Relaxed structures from a DFT study of C2H6 adsorbed on Al/Sc-terminated Al3Sc(111)

They can include metastable forms and reference structures, such as a clean host or a free molecule. Learned potentials proposed many of the starting structures, and made any amorphous part.

A slab (Al48C2H6Sc16), relaxed in rev-vdW-DF2 with the first 32 atoms held:
72
Lattice="11.5808 0 0 -5.7904 10.0292 0 0 0 25" pbc="T T F"
Sc 0 0 6
Al 2.895 0 6
Sc 5.79 0 6
Al 8.686 0 6
Al -1.448 2.507 6
Al 1.448 2.507 6
Al 4.343 2.507 6
Al 7.238 2.507 6
Sc -2.895 5.015 6
Al 0 5.015 6
Sc 2.895 5.015 6
Al 5.79 5.015 6
Al -4.343 7.522 6
Al -1.448 7.522 6
Al 1.448 7.522 6
Al 4.343 7.522 6
Al 1.448 0.836 8.364
Al 4.343 0.836 8.364
Al 7.238 0.836 8.364
Al 10.133 0.836 8.364
Sc 0 3.343 8.364
Al 2.895 3.343 8.364
Sc 5.79 3.343 8.364
Al 8.686 3.343 8.364
Al -1.448 5.85 8.364
Al 1.448 5.85 8.364
Al 4.343 5.85 8.364
Al 7.238 5.85 8.364
Sc -2.895 8.358 8.364
Al 0 8.358 8.364
Sc 2.895 8.358 8.364
Al 5.79 8.358 8.364
Sc 2.894 1.675 10.713
Sc 8.68 1.673 10.715
Sc -0.005 6.689 10.716
Sc 5.785 6.686 10.715
Al -0.002 1.695 10.783
Al 5.787 1.707 10.769
Al -1.426 4.167 10.765
Al 1.412 4.162 10.773
Al 4.364 4.167 10.764
Al 7.204 4.163 10.769
Al -2.899 6.723 10.771
Al 2.89 6.724 10.773
Al -4.333 9.189 10.778
Al -1.483 9.178 10.773
Al 1.468 9.18 10.766
Al 4.32 9.183 10.787
Sc 5.787 0.002 13.057
Sc 11.577 0 13.15
Sc 2.894 5.015 13.057
Sc 8.683 5.016 13.056
Al -1.433 2.546 13.201
Al 1.438 2.527 13.232
Al 4.361 2.527 13.24
Al -0.006 4.992 13.243
Al 5.781 4.989 13.241
Al -4.313 7.527 13.2
Al 1.461 7.537 13.243
Al 4.317 7.521 13.239
Al -2.891 10.005 13.216
Al 2.873 9.997 13.219
Al 7.221 2.515 13.257
Al -1.462 7.531 13.259
H 11.063 0.746 15.496
H -5.265 9.282 15.487
C 0.054 0.031 16.124
H 1.834 1.274 16.3
H 5.102 9.537 16.744
C 1.107 0.761 16.95
H 1.666 0.061 17.587
H 0.647 1.518 17.6

A slab (Al48C2H6Sc16), relaxed in rev-vdW-DF2 with the first 32 atoms held:
72
Lattice="11.5808 0 0 -5.7904 10.0292 0 0 0 25" pbc="T T F"
Sc 0 0 6
Al 2.895 0 6
Sc 5.79 0 6
Al 8.686 0 6
Al -1.448 2.507 6
Al 1.448 2.507 6
Al 4.343 2.507 6
Al 7.238 2.507 6
Sc -2.895 5.015 6
Al 0 5.015 6
Sc 2.895 5.015 6
Al 5.79 5.015 6
Al -4.343 7.522 6
Al -1.448 7.522 6
Al 1.448 7.522 6
Al 4.343 7.522 6
Al 1.448 0.836 8.364
Al 4.343 0.836 8.364
Al 7.238 0.836 8.364
Al 10.133 0.836 8.364
Sc 0 3.343 8.364
Al 2.895 3.343 8.364
Sc 5.79 3.343 8.364
Al 8.686 3.343 8.364
Al -1.448 5.85 8.364
Al 1.448 5.85 8.364
Al 4.343 5.85 8.364
Al 7.238 5.85 8.364
Sc -2.895 8.358 8.364
Al 0 8.358 8.364
Sc 2.895 8.358 8.364
Al 5.79 8.358 8.364
Sc 2.89 1.673 10.715
Sc 8.684 1.675 10.713
Sc -0.005 6.687 10.715
Sc 5.785 6.689 10.716
Al -0.003 1.707 10.769
Al 5.788 1.695 10.783
Al -1.427 4.167 10.764
Al 1.414 4.163 10.769
Al 4.364 4.167 10.765
Al 7.203 4.163 10.773
Al -2.9 6.724 10.773
Al 2.891 6.724 10.771
Al -4.322 9.18 10.766
Al -1.471 9.183 10.787
Al 1.457 9.189 10.778
Al 4.307 9.178 10.773
Sc 5.786 0.001 13.15
Sc 11.578 0.002 13.057
Sc -2.897 5.015 13.057
Sc 2.892 5.016 13.056
Al -1.43 2.528 13.24
Al 4.357 2.546 13.2
Al 7.228 2.528 13.232
Al -0.01 4.989 13.241
Al 5.784 4.993 13.243
Al -4.329 7.538 13.243
Al -1.474 7.522 13.239
Al 1.477 7.528 13.201
Al -2.917 9.997 13.219
Al 2.9 10.005 13.216
Al 1.431 2.516 13.257
Al 4.328 7.532 13.259
H 5.268 0.75 15.498
H 0.528 9.292 15.492
C 5.845 0.04 16.127
H 7.618 1.292 16.297
H -0.685 9.544 16.75
C 6.895 0.778 16.949
H 7.457 0.083 17.589
H 6.431 1.536 17.597

A slab (Al48C2H6Sc16), relaxed in rev-vdW-DF2 with the first 32 atoms held:
72
Lattice="11.5808 0 0 -5.7904 10.0292 0 0 0 25" pbc="T T F"
Sc 0 0 6
Al 2.895 0 6
Sc 5.79 0 6
Al 8.686 0 6
Al -1.448 2.507 6
Al 1.448 2.507 6
Al 4.343 2.507 6
Al 7.238 2.507 6
Sc -2.895 5.015 6
Al 0 5.015 6
Sc 2.895 5.015 6
Al 5.79 5.015 6
Al -4.343 7.522 6
Al -1.448 7.522 6
Al 1.448 7.522 6
Al 4.343 7.522 6
Al 1.448 0.836 8.364
Al 4.343 0.836 8.364
Al 7.238 0.836 8.364
Al 10.133 0.836 8.364
Sc 0 3.343 8.364
Al 2.895 3.343 8.364
Sc 5.79 3.343 8.364
Al 8.686 3.343 8.364
Al -1.448 5.85 8.364
Al 1.448 5.85 8.364
Al 4.343 5.85 8.364
Al 7.238 5.85 8.364
Sc -2.895 8.358 8.364
Al 0 8.358 8.364
Sc 2.895 8.358 8.364
Al 5.79 8.358 8.364
Sc 2.892 1.672 10.713
Sc 8.681 1.674 10.717
Sc -0.006 6.69 10.714
Sc 5.789 6.689 10.713
Al -0.004 1.709 10.771
Al 5.787 1.709 10.773
Al -1.425 4.166 10.768
Al 1.425 4.17 10.786
Al 4.353 4.173 10.781
Al 7.203 4.163 10.773
Al -2.898 6.722 10.769
Al 2.891 6.71 10.786
Al -4.321 9.181 10.763
Al -1.48 9.178 10.769
Al 1.47 9.18 10.768
Al 4.308 9.178 10.771
Sc 5.787 0.001 13.057
Sc 11.579 0 13.055
Sc 8.683 5.016 13.057
Al -1.431 2.527 13.242
Al 1.42 2.502 13.217
Al 4.37 2.516 13.217
Al -0.019 4.99 13.225
Sc 2.893 5.015 13.152
Al 5.795 4.987 13.218
Al -4.324 7.541 13.239
Al 4.334 7.548 13.219
Al 1.459 7.55 13.223
Al -2.903 10.003 13.239
Al 2.886 10.005 13.242
Al 7.224 2.515 13.26
Al -1.465 7.531 13.255
H 2.464 4.217 15.503
H 3.307 5.83 15.525
C 2.933 4.991 16.147
H 4.859 3.99 16.329
H 2.122 5.404 16.764
C 4.062 4.388 16.976
H 3.696 3.562 17.602
H 4.513 5.142 17.638

A slab (Al48C2H6Sc16), relaxed in rev-vdW-DF2 with the first 32 atoms held:
72
Lattice="11.5808 0 0 -5.7904 10.0292 0 0 0 25" pbc="T T F"
Sc 0 0 6
Al 2.895 0 6
Sc 5.79 0 6
Al 8.686 0 6
Al -1.448 2.507 6
Al 1.448 2.507 6
Al 4.343 2.507 6
Al 7.238 2.507 6
Sc -2.895 5.015 6
Al 0 5.015 6
Sc 2.895 5.015 6
Al 5.79 5.015 6
Al -4.343 7.522 6
Al -1.448 7.522 6
Al 1.448 7.522 6
Al 4.343 7.522 6
Al 1.448 0.836 8.364
Al 4.343 0.836 8.364
Al 7.238 0.836 8.364
Al 10.133 0.836 8.364
Sc 0 3.343 8.364
Al 2.895 3.343 8.364
Sc 5.79 3.343 8.364
Al 8.686 3.343 8.364
Al -1.448 5.85 8.364
Al 1.448 5.85 8.364
Al 4.343 5.85 8.364
Al 7.238 5.85 8.364
Sc -2.895 8.358 8.364
Al 0 8.358 8.364
Sc 2.895 8.358 8.364
Al 5.79 8.358 8.364
Sc 2.89 1.672 10.714
Sc 8.68 1.674 10.717
Sc -0.005 6.688 10.715
Sc 5.789 6.69 10.713
Al -0.004 1.709 10.773
Al 5.786 1.709 10.771
Al -1.427 4.166 10.766
Al 1.425 4.168 10.787
Al 4.352 4.174 10.778
Al 7.202 4.163 10.773
Al -2.898 6.722 10.769
Al 2.893 6.71 10.784
Al -4.322 9.181 10.764
Al -1.481 9.178 10.769
Al 1.469 9.182 10.765
Al 4.308 9.177 10.773
Sc 5.787 0.001 13.056
Sc 11.579 0 13.057
Sc 8.682 5.016 13.057
Al -1.433 2.523 13.243
Al 1.423 2.507 13.242
Al 4.371 2.513 13.202
Al -0.023 4.982 13.216
Sc 2.891 5.015 13.15
Al 5.795 4.991 13.215
Al -4.325 7.542 13.24
Al 4.333 7.542 13.234
Al 1.463 7.561 13.203
Al -2.905 10.003 13.24
Al 2.889 10.008 13.243
Al 7.222 2.517 13.259
Al -1.464 7.53 13.257
H 3.503 4.337 15.489
H 2.287 5.692 15.507
C 2.941 5.047 16.132
H 4.553 6.498 16.322
H 2.266 4.432 16.745
C 3.897 5.892 16.965
H 4.538 5.259 17.595
H 3.346 6.579 17.625

A slab (Al48C2H6Sc16), relaxed in rev-vdW-DF2 with the first 32 atoms held:
72
Lattice="11.5808 0 0 -5.7904 10.0292 0 0 0 25" pbc="T T F"
Sc 0 0 6
Al 2.895 0 6
Sc 5.79 0 6
Al 8.686 0 6
Al -1.448 2.507 6
Al 1.448 2.507 6
Al 4.343 2.507 6
Al 7.238 2.507 6
Sc -2.895 5.015 6
Al 0 5.015 6
Sc 2.895 5.015 6
Al 5.79 5.015 6
Al -4.343 7.522 6
Al -1.448 7.522 6
Al 1.448 7.522 6
Al 4.343 7.522 6
Al 1.448 0.836 8.364
Al 4.343 0.836 8.364
Al 7.238 0.836 8.364
Al 10.133 0.836 8.364
Sc 0 3.343 8.364
Al 2.895 3.343 8.364
Sc 5.79 3.343 8.364
Al 8.686 3.343 8.364
Al -1.448 5.85 8.364
Al 1.448 5.85 8.364
Al 4.343 5.85 8.364
Al 7.238 5.85 8.364
Sc -2.895 8.358 8.364
Al 0 8.358 8.364
Sc 2.895 8.358 8.364
Al 5.79 8.358 8.364
Sc 2.89 1.674 10.716
Sc 8.68 1.672 10.715
Sc -0.001 6.69 10.713
Sc 5.785 6.688 10.715
Al -0.004 1.709 10.771
Al 5.786 1.709 10.773
Al -1.438 4.174 10.778
Al 1.411 4.163 10.773
Al 4.363 4.165 10.766
Al 7.215 4.168 10.787
Al -2.897 6.71 10.784
Al 2.892 6.722 10.769
Al -4.321 9.182 10.765
Al -1.483 9.177 10.773
Al 1.468 9.181 10.764
Al 4.309 9.177 10.769
Sc 5.788 0 13.057
Sc 11.577 0.001 13.056
Sc 2.891 5.016 13.057
Al -1.419 2.513 13.201
Al 4.356 2.523 13.243
Al 7.211 2.507 13.239
Al 0.003 4.991 13.217
Al 5.767 4.982 13.218
Sc 8.681 5.015 13.15
Al -1.458 7.542 13.234
Al 1.465 7.542 13.24
Al -4.328 7.561 13.201
Al -2.901 10.007 13.243
Al 2.885 10.003 13.241
Al 1.432 2.517 13.259
Al 4.326 7.53 13.257
H -2.373 4.277 15.497
H 8.138 5.749 15.498
C -2.864 5.044 16.131
H -1.109 6.318 16.326
H 7.978 4.507 16.742
C -1.833 5.793 16.967
H -1.269 5.102 17.612
H -2.314 6.542 17.612
